Relaxed point defects in Ti3B4 (Immm)

Each is one defect in a periodic cell, named by the atoms that it adds and removes. Nearby atoms may have rearranged, and its site needn't be the most stable one. Unless it was free, the lattice is the bulk crystal's, which may come from another functional.

Cu in place of one Ti atom (B60CuTi44), relaxed in r2SCAN:
105
Lattice="0 9.7685 0 7.583 -4.8842 6.8604 7.583 4.8842 -6.8604" pbc="T T T"
B 7.576 6.535 -5.059
B 7.585 9.768 -5.051
B 7.576 13.002 -5.059
Cu 9.1 4.884 -4.397
Ti 6.053 4.884 -4.324
Ti 6.078 8.13 -4.319
Ti 9.1 8.147 -4.324
Ti 6.078 11.407 -4.319
Ti 9.1 11.39 -4.324
Ti 4.562 9.768 -2.55
Ti 4.552 3.254 -2.541
Ti 7.595 3.267 -2.536
Ti 10.604 3.267 -2.536
Ti 4.552 6.514 -2.541
Ti 7.595 6.502 -2.536
Ti 10.604 6.502 -2.536
Ti 7.584 9.768 -2.538
Ti 10.615 9.768 -2.538
B 3.034 1.623 -1.803
B 6.069 1.632 -1.81
B 9.1 1.639 -1.815
B 12.13 1.632 -1.81
B 3.034 4.884 -1.805
B 6.074 4.884 -1.814
B 12.125 4.884 -1.814
B 3.034 8.146 -1.803
B 6.069 8.137 -1.81
B 9.1 8.13 -1.815
B 12.13 8.137 -1.81
B 9.1 4.884 -1.725
B 1.517 1.617 -0.878
B 4.548 1.625 -0.883
B 7.584 1.634 -0.888
B 10.615 1.634 -0.888
B 13.651 1.625 -0.883
B 1.517 4.884 -0.884
B 4.549 4.884 -0.883
B 7.576 4.884 -0.873
B 10.623 4.884 -0.873
B 13.65 4.884 -0.883
B 4.548 8.144 -0.883
B 7.584 8.135 -0.888
B 10.615 8.135 -0.888
B 13.651 8.144 -0.883
B 1.517 8.152 -0.878
Ti 0.003 3.247 0.003
Ti 3.03 3.247 0.003
Ti 6.071 3.258 -0.005
Ti 9.1 3.253 0.003
Ti 12.129 3.258 -0.005
Ti 0.003 6.521 0.003
Ti 3.03 6.521 0.003
Ti 6.071 6.511 -0.005
Ti 9.1 6.516 0.003
Ti 12.129 6.511 -0.005
Ti 3.041 9.768 -0.002
Ti 6.07 9.768 -0.003
Ti 9.1 9.768 -0.004
Ti 12.129 9.768 -0.003
Ti 15.159 9.768 -0.002
B 1.517 1.641 0.889
B 4.548 1.624 0.883
B 7.583 1.628 0.882
B 10.616 1.628 0.882
B 13.651 1.624 0.883
B 1.517 4.884 0.881
B 4.55 4.884 0.885
B 7.578 4.884 0.891
B 10.621 4.884 0.891
B 13.649 4.884 0.885
B 1.517 8.127 0.889
B 4.548 8.145 0.883
B 7.583 8.141 0.882
B 10.616 8.141 0.882
B 13.651 8.145 0.883
B 6.063 1.622 1.809
B 9.1 1.629 1.804
B 12.136 1.622 1.809
B 3.041 1.651 1.801
B 3.031 4.884 1.809
B 6.063 4.884 1.812
B 9.1 4.884 1.813
B 12.136 4.884 1.812
B 3.041 8.117 1.801
B 6.063 8.147 1.809
B 9.1 8.14 1.804
B 12.136 8.147 1.809
Ti 4.563 0 2.537
Ti 7.582 0 2.541
Ti 10.617 0 2.541
Ti 4.539 3.246 2.541
Ti 7.583 3.256 2.544
Ti 10.616 3.256 2.544
Ti 4.539 6.523 2.541
Ti 7.583 6.513 2.544
Ti 10.616 6.513 2.544
Ti 6.064 -1.63 4.319
Ti 9.1 -1.625 4.317
Ti 6.064 1.63 4.319
Ti 9.1 1.625 4.317
Ti 6.054 4.884 4.31
Ti 9.1 4.884 4.317
B 7.583 -3.261 5.058
B 7.582 0 5.055
B 7.583 3.261 5.058

Cu in place of one B atom (B59CuTi45), relaxed in r2SCAN:
105
Lattice="0 9.7685 0 7.583 -4.8842 6.8604 7.583 4.8842 -6.8604" pbc="T T T"
B 7.585 6.519 -5.062
B 7.589 9.77 -5.05
B 7.585 13.021 -5.062
Ti 9.102 4.886 -4.412
Ti 6.06 4.886 -4.324
Ti 6.065 8.147 -4.321
Ti 9.102 8.146 -4.32
Ti 6.065 11.393 -4.321
Ti 9.102 11.393 -4.32
Ti 7.503 3.208 -2.556
Ti 10.701 3.208 -2.556
Ti 7.503 6.563 -2.556
Ti 10.701 6.563 -2.556
Ti 4.549 3.257 -2.54
Ti 4.549 6.514 -2.54
Ti 4.547 9.77 -2.538
Ti 7.588 9.77 -2.537
Ti 10.616 9.77 -2.537
Cu 9.102 4.886 -1.941
B 3.033 1.629 -1.808
B 6.056 1.614 -1.793
B 9.102 1.642 -1.808
B 12.148 1.614 -1.793
B 3.025 4.886 -1.807
B 6.026 4.886 -1.795
B 12.178 4.886 -1.795
B 3.033 8.142 -1.809
B 9.102 8.129 -1.808
B 6.056 8.157 -1.793
B 12.148 8.157 -1.793
B 1.519 1.633 -0.89
B 4.544 1.627 -0.88
B 7.582 1.626 -0.876
B 10.622 1.626 -0.876
B 13.66 1.627 -0.88
B 1.519 4.886 -0.883
B 4.524 4.886 -0.88
B 13.68 4.886 -0.88
B 1.519 8.138 -0.89
B 4.544 8.144 -0.88
B 7.582 8.145 -0.876
B 10.622 8.145 -0.876
B 13.66 8.144 -0.88
B 7.469 4.886 -0.831
B 10.735 4.886 -0.831
Ti 6.063 0.001 0.005
Ti 9.102 0.001 0.006
Ti 12.141 0.001 0.005
Ti 9.102 3.242 0.032
Ti 0.005 3.259 -0.001
Ti 3.033 3.259 -0.001
Ti 6.052 3.254 0.009
Ti 12.151 3.254 0.009
Ti 0.005 6.512 -0.001
Ti 3.033 6.512 -0.001
Ti 6.052 6.517 0.009
Ti 9.102 6.529 0.032
Ti 12.152 6.517 0.009
Ti 3.036 9.77 -0.005
B 1.519 1.646 0.871
B 4.551 1.631 0.882
B 7.583 1.629 0.886
B 10.621 1.629 0.886
B 13.653 1.631 0.882
B 1.519 4.886 0.883
B 4.544 4.886 0.888
B 7.57 4.886 0.897
B 10.634 4.886 0.897
B 13.66 4.886 0.888
B 1.519 8.125 0.871
B 4.551 8.14 0.882
B 7.583 8.142 0.886
B 10.621 8.142 0.886
B 13.653 8.14 0.882
B 3.036 1.634 1.799
B 6.069 1.629 1.809
B 9.102 1.629 1.815
B 12.135 1.629 1.809
B 3.032 4.886 1.81
B 6.061 4.886 1.825
B 9.102 4.886 1.803
B 12.143 4.886 1.825
B 3.036 8.137 1.799
B 6.069 8.142 1.809
B 9.102 8.143 1.815
B 12.135 8.142 1.809
Ti 4.561 0.001 2.536
Ti 7.581 0.001 2.543
Ti 10.623 0.001 2.543
Ti 4.556 3.263 2.54
Ti 7.581 3.258 2.546
Ti 10.623 3.258 2.546
Ti 4.556 6.509 2.54
Ti 7.581 6.513 2.546
Ti 10.623 6.513 2.546
Ti 6.072 -1.627 4.32
Ti 9.102 -1.627 4.317
Ti 6.072 1.63 4.32
Ti 9.102 1.629 4.317
Ti 6.074 4.886 4.323
Ti 9.102 4.886 4.318
B 7.588 -3.255 5.052
B 7.596 0.001 5.053
B 7.588 3.257 5.052
Ti 7.585 4.886 6.855

Al in place of one Ti atom (AlB60Ti44), relaxed in r2SCAN:
105
Lattice="0 9.7685 0 7.583 -4.8842 6.8604 7.583 4.8842 -6.8604" pbc="T T T"
B 7.579 6.531 -5.059
B 7.579 13.009 -5.059
B 7.587 9.77 -5.05
Ti 6.082 4.886 -4.316
Al 9.103 4.886 -4.317
Ti 6.074 8.137 -4.32
Ti 9.102 8.141 -4.313
Ti 6.074 11.403 -4.32
Ti 9.102 11.399 -4.313
Ti 4.552 3.257 -2.541
Ti 7.589 3.254 -2.533
Ti 10.616 3.253 -2.533
Ti 4.552 6.514 -2.54
Ti 7.589 6.518 -2.533
Ti 10.616 6.518 -2.533
Ti 4.558 9.77 -2.548
Ti 7.584 9.77 -2.539
Ti 10.62 9.77 -2.539
B 3.035 1.628 -1.806
B 6.068 1.628 -1.808
B 9.102 1.63 -1.81
B 12.136 1.628 -1.808
B 3.037 4.886 -1.807
B 6.073 4.886 -1.819
B 12.131 4.885 -1.819
B 3.035 8.143 -1.806
B 6.068 8.143 -1.808
B 9.102 8.141 -1.81
B 12.136 8.143 -1.808
B 9.102 4.886 -1.745
B 1.519 1.624 -0.887
B 4.549 1.628 -0.88
B 7.586 1.631 -0.884
B 10.619 1.631 -0.884
B 13.655 1.627 -0.88
B 1.519 4.886 -0.883
B 4.552 4.886 -0.883
B 7.58 4.886 -0.879
B 10.624 4.886 -0.879
B 13.652 4.886 -0.883
B 1.519 8.147 -0.887
B 4.549 8.144 -0.88
B 7.586 8.14 -0.884
B 10.619 8.14 -0.884
B 13.655 8.144 -0.88
Ti 0.007 0.001 0.004
Ti 3.03 0.001 0.003
Ti 6.068 0.001 0.003
Ti 9.102 0.001 -0.001
Ti 12.136 0.001 0.003
Ti 0.005 3.254 0.002
Ti 3.033 3.253 0.002
Ti 6.073 3.259 -0.005
Ti 9.102 3.257 0.002
Ti 12.131 3.259 -0.005
Ti 0.005 6.518 0.002
Ti 3.033 6.518 0.002
Ti 6.073 6.512 -0.005
Ti 9.102 6.515 0.002
Ti 12.131 6.512 -0.005
B 1.519 1.641 0.874
B 4.551 1.626 0.884
B 7.583 1.628 0.884
B 10.621 1.628 0.884
B 13.653 1.626 0.884
B 1.519 4.886 0.885
B 4.552 4.886 0.885
B 7.582 4.886 0.888
B 10.622 4.886 0.888
B 13.652 4.886 0.885
B 1.519 8.131 0.874
B 4.551 8.145 0.884
B 7.583 8.143 0.884
B 10.621 8.143 0.884
B 13.653 8.145 0.884
B 3.042 1.647 1.801
B 6.064 1.624 1.811
B 9.102 1.63 1.805
B 12.14 1.624 1.811
B 3.034 4.886 1.81
B 6.068 4.886 1.81
B 9.102 4.886 1.809
B 12.136 4.886 1.811
B 3.041 8.125 1.801
B 6.064 8.147 1.811
B 9.102 8.141 1.805
B 12.14 8.147 1.811
Ti 4.539 0.001 2.544
Ti 7.593 0.001 2.543
Ti 10.611 0.001 2.543
Ti 4.547 3.253 2.54
Ti 7.586 3.257 2.542
Ti 10.618 3.257 2.542
Ti 4.546 6.518 2.54
Ti 7.586 6.514 2.542
Ti 10.618 6.515 2.542
Ti 6.068 -1.627 4.32
Ti 9.102 -1.625 4.316
Ti 6.068 1.63 4.32
Ti 9.102 1.628 4.316
Ti 6.063 4.886 4.312
Ti 9.102 4.885 4.318
B 7.586 -3.257 5.054
B 7.584 0.001 5.053
B 7.586 3.259 5.054

Al in place of one B atom (AlB59Ti45), relaxed in r2SCAN:
105
Lattice="0 9.7685 0 7.583 -4.8842 6.8604 7.583 4.8842 -6.8604" pbc="T T T"
B 7.581 6.525 -5.07
B 7.581 13.012 -5.07
B 7.588 9.768 -5.049
Ti 9.1 4.884 -4.454
Ti 6.074 4.884 -4.319
Ti 6.061 8.147 -4.322
Ti 9.1 8.141 -4.321
Ti 6.061 11.39 -4.322
Ti 9.1 11.396 -4.321
Ti 7.471 3.176 -2.559
Ti 10.728 3.176 -2.559
Ti 7.471 6.592 -2.559
Ti 10.728 6.592 -2.559
Ti 4.545 3.255 -2.54
Ti 4.545 6.514 -2.54
Ti 4.536 9.768 -2.538
Ti 7.59 9.768 -2.536
Ti 10.609 9.768 -2.536
Al 9.1 4.884 -1.995
B 3.029 1.629 -1.812
B 6.049 1.606 -1.791
B 9.1 1.641 -1.802
B 12.151 1.606 -1.791
B 3.022 4.884 -1.809
B 6.028 4.884 -1.799
B 12.171 4.884 -1.799
B 3.029 8.139 -1.812
B 9.1 8.127 -1.802
B 6.049 8.163 -1.791
B 12.151 8.163 -1.791
B 1.517 1.635 -0.895
B 4.54 1.624 -0.881
B 7.577 1.617 -0.873
B 10.622 1.617 -0.873
B 13.66 1.624 -0.881
B 1.517 4.884 -0.884
B 4.52 4.884 -0.88
B 13.679 4.884 -0.88
B 1.517 8.134 -0.895
B 4.54 8.145 -0.881
B 13.66 8.145 -0.881
B 7.577 8.151 -0.873
B 10.622 8.151 -0.873
B 7.453 4.884 -0.817
B 10.747 4.884 -0.817
Ti 6.058 0 0.008
Ti 9.1 0 0.008
Ti 12.141 0 0.008
Ti 6.043 3.25 0.013
Ti 9.1 3.238 0.031
Ti 12.156 3.25 0.013
Ti 3.031 3.259 -0.003
Ti 3.031 6.509 -0.003
Ti 6.043 6.519 0.013
Ti 9.1 6.531 0.031
Ti 12.156 6.519 0.013
Ti 3.032 9.768 -0.008
B 4.547 1.63 0.881
B 7.578 1.624 0.887
B 10.621 1.624 0.887
B 13.652 1.63 0.881
B 1.517 1.651 0.863
B 1.517 4.884 0.881
B 4.541 4.884 0.887
B 7.567 4.884 0.903
B 10.632 4.884 0.903
B 13.658 4.884 0.887
B 1.517 8.117 0.863
B 4.547 8.138 0.881
B 7.578 8.144 0.887
B 10.621 8.144 0.887
B 13.652 8.138 0.881
B 3.036 1.64 1.791
B 6.063 1.625 1.812
B 9.1 1.626 1.813
B 12.136 1.625 1.812
B 3.028 4.884 1.811
B 6.057 4.884 1.829
B 9.1 4.884 1.811
B 12.142 4.884 1.829
B 3.036 8.128 1.791
B 6.063 8.143 1.812
B 9.1 8.142 1.813
B 12.136 8.143 1.812
Ti 4.542 0 2.541
Ti 7.575 0 2.542
Ti 10.624 0 2.542
Ti 4.555 3.263 2.538
Ti 7.579 3.255 2.545
Ti 10.62 3.255 2.545
Ti 4.555 6.506 2.538
Ti 7.579 6.514 2.545
Ti 10.62 6.514 2.545
Ti 6.071 -1.63 4.321
Ti 9.1 -1.625 4.315
Ti 6.071 1.63 4.321
Ti 9.1 1.625 4.315
Ti 6.08 4.884 4.323
Ti 9.1 4.884 4.318
B 7.587 -3.255 5.049
B 7.587 3.255 5.049
B 7.594 0 5.052
Ti 7.585 -1.625 6.857
Ti 7.585 1.625 6.857
Ti 7.585 4.884 6.852

Nb in place of one Ti atom (B60NbTi44), relaxed in r2SCAN:
105
Lattice="0 9.7685 0 7.583 -4.8842 6.8604 7.583 4.8842 -6.8604" pbc="T T T"
B 7.576 6.527 -5.056
B 7.582 9.768 -5.052
B 7.576 13.01 -5.056
Ti 6.055 4.884 -4.321
Nb 9.1 4.884 -4.311
Ti 6.063 8.143 -4.318
Ti 9.1 8.142 -4.321
Ti 6.063 11.394 -4.318
Ti 9.1 11.395 -4.321
Ti 4.551 3.257 -2.541
Ti 7.579 3.256 -2.537
Ti 10.62 3.256 -2.537
Ti 4.551 6.512 -2.541
Ti 7.579 6.513 -2.537
Ti 10.62 6.513 -2.537
Ti 4.549 9.768 -2.54
Ti 7.584 9.768 -2.539
Ti 10.615 9.768 -2.539
B 3.034 1.629 -1.812
B 6.067 1.628 -1.808
B 9.1 1.628 -1.805
B 12.132 1.628 -1.808
B 3.033 4.884 -1.809
B 6.065 4.884 -1.801
B 9.1 4.884 -1.802
B 12.135 4.884 -1.801
B 3.034 8.139 -1.812
B 6.067 8.14 -1.808
B 9.1 8.141 -1.805
B 12.132 8.14 -1.808
B 1.517 1.631 -0.889
B 4.551 1.629 -0.885
B 7.583 1.626 -0.88
B 10.616 1.626 -0.88
B 13.648 1.629 -0.885
B 1.517 4.884 -0.884
B 4.549 4.884 -0.882
B 7.581 4.884 -0.878
B 10.618 4.884 -0.878
B 13.65 4.884 -0.882
B 1.517 8.137 -0.889
B 4.551 8.139 -0.885
B 7.583 8.142 -0.88
B 10.616 8.142 -0.88
B 13.648 8.139 -0.885
Ti 6.068 0 -0.001
Ti 9.1 0 0.002
Ti 12.132 0 -0.001
Ti 3.035 3.258 -0.002
Ti 6.065 3.255 0.003
Ti 9.1 3.255 0.002
Ti 12.134 3.255 0.003
Ti 3.035 6.51 -0.002
Ti 6.065 6.513 0.003
Ti 9.1 6.514 0.002
Ti 12.134 6.513 0.003
Ti 3.038 9.768 -0.007
B 1.517 1.648 0.869
B 4.554 1.63 0.881
B 7.584 1.627 0.884
B 10.615 1.627 0.884
B 13.646 1.63 0.881
B 1.517 4.884 0.882
B 4.55 4.884 0.884
B 7.583 4.884 0.885
B 10.616 4.884 0.885
B 13.649 4.884 0.884
B 1.517 8.12 0.869
B 4.554 8.139 0.881
B 7.584 8.141 0.884
B 10.615 8.141 0.884
B 13.646 8.139 0.881
B 3.041 1.642 1.804
B 6.068 1.629 1.808
B 9.1 1.627 1.811
B 12.131 1.629 1.808
B 3.034 4.884 1.808
B 6.067 4.884 1.81
B 9.1 4.884 1.81
B 12.132 4.884 1.81
B 3.041 8.126 1.804
B 6.068 8.14 1.808
B 9.1 8.141 1.811
B 12.131 8.14 1.808
Ti 4.562 0 2.539
Ti 7.578 0 2.541
Ti 10.621 0 2.541
Ti 4.553 3.259 2.542
Ti 7.583 3.256 2.541
Ti 10.616 3.256 2.541
Ti 4.553 6.509 2.542
Ti 7.583 6.513 2.541
Ti 10.616 6.513 2.541
Ti 6.065 -1.628 4.319
Ti 9.1 -1.627 4.319
Ti 6.065 1.628 4.319
Ti 9.1 1.627 4.319
Ti 6.068 4.884 4.321
Ti 9.1 4.884 4.319
B 7.582 -3.255 5.048
B 7.582 3.255 5.048
B 7.583 0 5.051
Ti 7.581 -1.626 6.858
Ti 7.581 1.626 6.858
Ti 7.579 4.884 6.854

Nb in place of one B atom (B59NbTi45), relaxed in r2SCAN:
105
Lattice="0 9.7685 0 7.583 -4.8842 6.8604 7.583 4.8842 -6.8604" pbc="T T T"
B 7.581 6.542 -5.09
B 7.581 12.998 -5.091
B 7.596 9.77 -5.046
Ti 9.102 4.885 -4.561
Ti 6.103 4.886 -4.313
Ti 6.07 8.148 -4.32
Ti 9.102 8.142 -4.318
Ti 6.07 11.391 -4.321
Ti 9.102 11.398 -4.318
Ti 7.455 3.168 -2.545
Ti 10.749 3.167 -2.546
Ti 4.541 3.258 -2.534
Ti 4.541 6.513 -2.534
Ti 7.455 6.604 -2.545
Ti 10.749 6.604 -2.546
Ti 4.548 9.77 -2.531
Ti 7.593 9.77 -2.523
Ti 10.61 9.77 -2.523
Nb 9.102 4.886 -2.272
B 3.033 1.634 -1.813
B 6.045 1.596 -1.777
B 9.102 1.643 -1.789
B 12.159 1.596 -1.777
B 3.028 4.886 -1.805
B 6.027 4.886 -1.783
B 12.177 4.885 -1.783
B 3.033 8.138 -1.813
B 9.102 8.128 -1.789
B 6.045 8.175 -1.777
B 12.159 8.175 -1.777
B 1.519 1.642 -0.901
B 4.54 1.627 -0.877
B 7.577 1.616 -0.862
B 10.627 1.616 -0.862
B 13.664 1.627 -0.877
B 1.519 4.886 -0.886
B 4.516 4.886 -0.872
B 13.688 4.886 -0.872
B 1.519 8.129 -0.901
B 4.54 8.144 -0.877
B 13.664 8.144 -0.877
B 7.577 8.155 -0.862
B 10.627 8.155 -0.862
B 7.441 4.886 -0.786
B 10.763 4.885 -0.786
Ti 6.058 0.001 0.019
Ti 9.102 0.001 0.015
Ti 12.146 0.001 0.019
Ti 6.04 3.249 0.023
Ti 12.164 3.249 0.023
Ti 0.008 3.268 -0.004
Ti 3.03 3.268 -0.004
Ti 9.102 3.271 0.023
Ti 0.008 6.503 -0.004
Ti 3.03 6.503 -0.004
Ti 6.04 6.522 0.023
Ti 9.102 6.5 0.022
Ti 12.164 6.522 0.023
Ti 3.039 9.77 -0.021
B 1.519 1.682 0.846
B 1.519 8.089 0.845
B 4.553 1.634 0.882
B 7.58 1.628 0.895
B 10.624 1.628 0.895
B 13.651 1.634 0.881
B 1.519 4.886 0.882
B 4.539 4.886 0.893
B 7.564 4.886 0.924
B 10.64 4.885 0.924
B 13.665 4.886 0.893
B 4.553 8.137 0.881
B 7.58 8.143 0.895
B 10.624 8.143 0.895
B 13.651 8.138 0.881
B 6.061 1.624 1.821
B 9.102 1.635 1.811
B 12.143 1.624 1.821
B 3.04 1.658 1.77
B 3.025 4.886 1.815
B 6.054 4.886 1.842
B 9.102 4.886 1.819
B 12.15 4.886 1.842
B 3.04 8.113 1.77
B 6.061 8.147 1.821
B 9.102 8.136 1.811
B 12.143 8.147 1.821
Ti 4.518 0.001 2.548
Ti 7.583 0.001 2.547
Ti 10.621 0.001 2.547
Ti 4.551 3.264 2.54
Ti 4.551 6.507 2.54
Ti 7.578 3.255 2.552
Ti 10.626 3.255 2.552
Ti 7.578 6.516 2.552
Ti 10.626 6.516 2.552
Ti 6.08 -1.626 4.326
Ti 9.102 -1.622 4.312
Ti 6.08 1.629 4.326
Ti 9.102 1.625 4.312
Ti 6.074 4.886 4.329
Ti 9.102 4.886 4.319
B 7.587 -3.251 5.047
B 7.588 3.253 5.047
B 7.593 0.001 5.056
Ti 7.582 4.886 6.84

Hf in place of one Ti atom (B60HfTi44), relaxed in r2SCAN:
105
Lattice="0 9.7685 0 7.583 -4.8842 6.8604 7.583 4.8842 -6.8604" pbc="T T T"
B 7.585 6.54 -5.028
B 7.585 9.77 -5.05
B 7.585 13 -5.027
Ti 6.06 4.885 -4.311
Ti 9.111 4.886 -4.311
Ti 6.065 8.151 -4.311
Ti 9.106 8.151 -4.311
Ti 6.065 11.389 -4.311
Ti 9.106 11.389 -4.311
Ti 4.555 3.258 -2.541
Ti 7.585 3.255 -2.538
Ti 10.616 3.258 -2.541
Ti 4.555 6.513 -2.541
Ti 7.585 6.516 -2.538
Ti 10.616 6.513 -2.541
Ti 4.55 9.77 -2.537
Ti 7.585 9.77 -2.536
Ti 10.621 9.77 -2.537
B 3.042 1.637 -1.811
B 6.07 1.629 -1.806
B 9.101 1.629 -1.806
B 12.129 1.636 -1.812
B 3.039 4.886 -1.807
B 6.071 4.886 -1.807
B 9.1 4.886 -1.807
B 12.132 4.886 -1.806
B 3.042 8.135 -1.811
B 6.07 8.142 -1.806
B 9.101 8.142 -1.806
B 12.129 8.135 -1.811
B 4.555 1.632 -0.882
B 7.585 1.629 -0.882
B 10.616 1.632 -0.882
B 1.535 1.658 -0.892
B 13.635 1.658 -0.892
B 1.521 4.886 -0.882
B 4.555 4.886 -0.882
B 7.585 4.886 -0.882
B 10.615 4.886 -0.882
B 13.65 4.886 -0.882
B 1.535 8.113 -0.892
B 4.555 8.139 -0.882
B 7.585 8.142 -0.881
B 10.616 8.139 -0.882
B 13.635 8.113 -0.892
Hf 0.003 0.001 0.001
Ti 3.043 0.001 0.001
Ti 6.068 0.001 0.001
Ti 9.103 0.001 0.001
Ti 12.127 0.001 0.001
Ti 0.002 3.266 0.001
Ti 3.043 3.264 0.001
Ti 6.071 3.258 0.001
Ti 9.1 3.258 0.001
Ti 12.128 3.265 0.001
Ti 0.002 6.505 0.001
Ti 3.043 6.507 0.001
Ti 6.071 6.514 0.001
Ti 9.1 6.514 0.001
Ti 12.128 6.506 0.001
B 4.555 1.632 0.884
B 7.585 1.629 0.883
B 10.616 1.632 0.884
B 1.535 1.658 0.894
B 13.635 1.658 0.894
B 1.521 4.886 0.884
B 4.555 4.886 0.884
B 7.585 4.886 0.883
B 10.615 4.886 0.884
B 13.65 4.886 0.884
B 1.535 8.113 0.894
B 4.555 8.139 0.884
B 7.585 8.142 0.883
B 10.616 8.139 0.884
B 13.635 8.113 0.894
B 3.042 1.637 1.813
B 6.07 1.629 1.808
B 9.101 1.629 1.808
B 12.129 1.637 1.813
B 3.039 4.886 1.809
B 6.071 4.886 1.809
B 9.1 4.886 1.809
B 12.132 4.886 1.808
B 3.042 8.135 1.813
B 6.07 8.142 1.808
B 9.101 8.142 1.808
B 12.129 8.135 1.813
Ti 4.55 0.001 2.539
Ti 7.585 0.001 2.538
Ti 10.62 0.001 2.539
Ti 4.556 3.258 2.543
Ti 7.585 3.255 2.539
Ti 10.615 3.258 2.542
Ti 4.556 6.513 2.543
Ti 7.585 6.516 2.539
Ti 10.615 6.513 2.542
Ti 6.065 -1.618 4.313
Ti 9.106 -1.618 4.313
Ti 6.065 1.621 4.313
Ti 9.106 1.62 4.313
Ti 6.06 4.885 4.313
Ti 9.111 4.886 4.313
B 7.585 -3.229 5.029
B 7.586 3.231 5.029
B 7.585 0.001 5.052

Hf in place of one B atom (B59HfTi45), relaxed in r2SCAN:
105
Lattice="0 9.7685 0 7.583 -4.8842 6.8604 7.583 4.8842 -6.8604" pbc="T T T"
B 7.581 6.54 -5.096
B 7.595 9.768 -5.05
B 7.581 12.997 -5.096
Ti 9.1 4.884 -4.584
Ti 6.106 4.884 -4.314
Ti 6.071 8.145 -4.32
Ti 9.1 8.14 -4.319
Ti 6.071 11.392 -4.32
Ti 9.1 11.397 -4.319
Ti 7.436 3.149 -2.566
Ti 10.763 3.149 -2.566
Ti 7.436 6.619 -2.566
Ti 10.763 6.619 -2.566
Ti 4.54 3.256 -2.538
Ti 4.54 6.513 -2.538
Ti 4.537 9.768 -2.531
Ti 7.596 9.768 -2.526
Ti 10.604 9.768 -2.526
Hf 9.1 4.884 -2.144
B 3.031 1.634 -1.817
B 6.041 1.593 -1.78
B 12.158 1.593 -1.78
B 9.1 1.653 -1.794
B 3.024 4.884 -1.808
B 6.03 4.884 -1.799
B 12.17 4.884 -1.799
B 3.031 8.135 -1.817
B 9.1 8.116 -1.794
B 6.041 8.176 -1.78
B 12.158 8.176 -1.78
B 1.517 1.644 -0.909
B 4.536 1.626 -0.881
B 7.571 1.61 -0.865
B 10.628 1.61 -0.865
B 13.663 1.626 -0.881
B 1.517 4.884 -0.889
B 4.512 4.884 -0.875
B 13.687 4.884 -0.875
B 1.517 8.124 -0.909
B 4.536 8.143 -0.881
B 13.663 8.143 -0.881
B 7.571 8.158 -0.865
B 10.628 8.158 -0.865
B 7.396 4.884 -0.756
B 10.803 4.884 -0.756
Ti 6.055 0 0.016
Ti 9.1 0 0.01
Ti 12.144 0 0.016
Ti 6.031 3.242 0.027
Ti 9.1 3.247 0.043
Ti 12.168 3.242 0.027
Ti 3.028 3.267 -0.009
Ti 3.028 6.502 -0.009
Ti 6.031 6.527 0.027
Ti 9.1 6.522 0.043
Ti 12.168 6.527 0.027
Ti 3.032 9.768 -0.023
B 1.517 1.681 0.84
B 1.517 8.088 0.84
B 4.549 1.632 0.878
B 7.574 1.623 0.892
B 10.625 1.623 0.892
B 13.651 1.632 0.878
B 1.517 4.884 0.878
B 4.535 4.884 0.891
B 7.554 4.884 0.939
B 10.645 4.884 0.939
B 13.665 4.884 0.891
B 4.549 8.137 0.878
B 7.574 8.146 0.892
B 10.625 8.146 0.892
B 13.651 8.137 0.878
B 6.057 1.621 1.82
B 9.1 1.63 1.812
B 12.142 1.621 1.82
B 3.036 1.656 1.764
B 3.021 4.884 1.81
B 9.1 4.884 1.826
B 3.036 8.112 1.764
B 6.057 8.148 1.82
B 9.1 8.138 1.812
B 12.142 8.148 1.82
B 6.044 4.884 1.853
B 12.156 4.884 1.853
Ti 4.51 0 2.546
Ti 7.579 0 2.543
Ti 10.62 0 2.543
Ti 4.545 3.261 2.54
Ti 7.574 3.252 2.55
Ti 10.626 3.252 2.55
Ti 4.545 6.507 2.54
Ti 7.574 6.517 2.55
Ti 10.626 6.517 2.55
Ti 6.077 -1.628 4.322
Ti 9.1 -1.621 4.308
Ti 6.077 1.628 4.322
Ti 9.1 1.621 4.308
Ti 6.079 4.884 4.329
Ti 9.1 4.884 4.317
B 7.585 -3.25 5.043
B 7.585 3.25 5.043
B 7.592 0 5.053
Ti 7.584 4.884 6.837
Ti 7.589 -1.617 6.851
Ti 7.589 1.617 6.851
